Relaxed surfaces of VNi3 (I4/mmm)

Miller indices refer to the conventional cell with roughly a = 3.5 Å, c = 7.1 Å. A slab's termination, or an adsorbate's site, needn't be the most stable one. Unless it was free, the lattice is the bulk crystal's, which may come from another functional.

A (112) slab (21 Ni and 7 V atoms), relaxed in r2SCAN:
28
Lattice="4.3361 0 0 0 4.9351 0 0 0 26.7342" pbc="T T F"
Ni 2.2 1.268 7.316
Ni 0.001 2.468 7.267
Ni 2.2 3.667 7.316
V 0.006 0 7.386
Ni 2.926 0 9.298
Ni 0.757 1.234 9.325
V 2.957 2.468 9.25
Ni 0.757 3.701 9.325
Ni 3.69 1.237 11.337
Ni 1.527 2.468 11.344
Ni 3.69 3.698 11.337
V 1.521 0 11.353
Ni 0.124 0 13.367
Ni 2.292 1.234 13.367
V 0.124 2.468 13.367
Ni 2.292 3.701 13.367
V 3.062 0 15.382
Ni 0.893 1.237 15.397
Ni 3.056 2.468 15.39
Ni 0.893 3.698 15.397
Ni 1.657 0 17.436
Ni 3.826 1.234 17.409
Ni 3.826 3.701 17.409
V 1.626 2.468 17.484
V 0.241 0 19.348
Ni 2.383 1.268 19.418
Ni 2.383 3.667 19.418
Ni 0.246 2.468 19.467

A (001) slab (12 Ni and 4 V atoms), relaxed in r2SCAN with the first 8 atoms held:
16
Lattice="3.4896 0 0 0 3.4896 0 0 0 27.0394" pbc="T T F"
Ni 1.745 0 10.846
Ni 0 1.745 10.846
V 0 0 12.628
Ni 1.745 1.745 12.628
Ni 1.745 0 14.411
Ni 0 1.745 14.411
Ni 0 0 16.194
V 1.745 1.745 16.194
Ni 1.745 0 7.387
Ni 0 1.745 7.387
Ni 0 0 9.024
V 1.745 1.745 9.064
Ni 1.745 0 17.991
Ni 0 1.745 17.991
Ni 1.745 1.745 19.69
V 0 0 19.783

A (110) slab (36 Ni and 12 V atoms), relaxed in r2SCAN:
48
Lattice="4.9351 0 0 0 7.1311 0 0 0 29.3652" pbc="T T F"
Ni 1.234 1.783 7.445
Ni 3.701 1.783 7.445
Ni 0 3.576 8.493
Ni 2.468 7.12 8.493
V 0 0.012 8.631
V 2.468 3.554 8.631
Ni 1.234 5.348 9.687
Ni 3.701 5.348 9.687
Ni 1.234 1.783 9.804
Ni 3.701 1.783 9.804
V 0 3.591 10.924
V 2.468 7.106 10.924
Ni 2.468 3.575 10.999
Ni 0 7.122 10.999
Ni 1.234 1.783 12.226
Ni 3.701 1.783 12.226
Ni 1.234 5.348 12.212
Ni 3.701 5.348 12.212
Ni 2.468 0 13.439
Ni 0 3.566 13.439
V 0 0.003 13.473
V 2.468 3.563 13.473
Ni 1.234 1.783 14.686
Ni 3.701 1.783 14.686
Ni 1.234 5.348 14.679
Ni 3.701 5.348 14.679
Ni 0 0 15.926
V 0 3.568 15.892
Ni 2.468 3.565 15.926
V 2.468 7.128 15.892
Ni 1.234 5.348 17.139
Ni 3.701 5.348 17.139
Ni 1.234 1.783 17.154
Ni 3.701 1.783 17.154
V 0 0.025 18.441
Ni 2.468 0.009 18.366
V 2.468 3.54 18.441
Ni 0 3.556 18.366
Ni 1.234 5.348 19.561
Ni 3.701 5.348 19.561
Ni 1.234 1.783 19.678
Ni 3.701 1.783 19.678
V 0 3.577 20.734
V 2.468 7.119 20.734
Ni 0 0.011 20.872
Ni 2.468 3.555 20.872
Ni 1.234 5.348 21.92
Ni 3.701 5.348 21.92

A (111) slab (54 Ni and 18 V atoms), relaxed in r2SCAN:
72
Lattice="4.9351 0 0 0 15.0919 0 0 0 25.0534" pbc="T T F"
Ni 1.243 2.055 7.431
Ni 3.692 2.055 7.431
Ni 2.468 -0.001 7.869
Ni 0 7.477 7.915
V 0 0.015 8.008
V 2.468 7.49 8.024
Ni 1.215 5.466 8.464
Ni 3.72 5.466 8.464
Ni 1.265 13.046 8.488
Ni 3.67 13.046 8.488
Ni 0 3.405 8.974
Ni 2.468 10.945 8.99
V 2.468 3.384 9.099
V 0 10.948 9.109
Ni 1.237 8.855 9.529
Ni 3.698 8.855 9.529
Ni 1.234 1.278 9.676
Ni 3.701 1.278 9.676
V 0 6.752 10.133
Ni 2.468 6.713 10.169
Ni 0 14.27 10.216
V 2.468 14.288 10.162
Ni 1.229 4.645 10.808
Ni 3.707 4.645 10.808
Ni 1.235 12.185 10.791
Ni 3.701 12.185 10.791
V 0 2.593 11.333
Ni 0 10.105 11.334
V 2.468 10.112 11.259
Ni 2.468 2.579 11.406
Ni 1.229 8.015 11.911
Ni 3.706 8.015 11.911
Ni 1.238 0.483 11.963
Ni 3.697 0.483 11.963
Ni 0 5.932 12.527
V 2.468 5.932 12.527
V 0 13.478 12.527
Ni 2.468 13.478 12.527
Ni 1.229 3.849 13.142
Ni 3.706 3.849 13.142
Ni 1.238 11.381 13.09
Ni 3.697 11.381 13.09
Ni 2.468 9.285 13.647
Ni 0 1.76 13.719
V 0 9.272 13.721
V 2.468 1.752 13.794
Ni 1.229 7.219 14.245
Ni 3.707 7.219 14.245
Ni 1.235 14.771 14.263
Ni 3.701 14.771 14.263
Ni 0 12.686 14.837
V 0 5.112 14.921
Ni 2.468 5.151 14.884
V 2.468 12.668 14.891
Ni 1.234 10.586 15.377
Ni 3.701 10.586 15.377
Ni 1.237 3.01 15.524
Ni 3.698 3.01 15.524
V 0 0.916 15.944
V 2.468 8.48 15.955
Ni 2.468 0.919 16.063
Ni 0 8.459 16.08
Ni 1.215 6.399 16.589
Ni 3.72 6.399 16.589
Ni 1.265 13.91 16.565
Ni 3.67 13.91 16.565
V 2.468 4.375 17.029
V 0 11.85 17.045
Ni 0 4.387 17.139
Ni 2.468 11.865 17.184
Ni 1.243 9.809 17.622
Ni 3.692 9.809 17.622
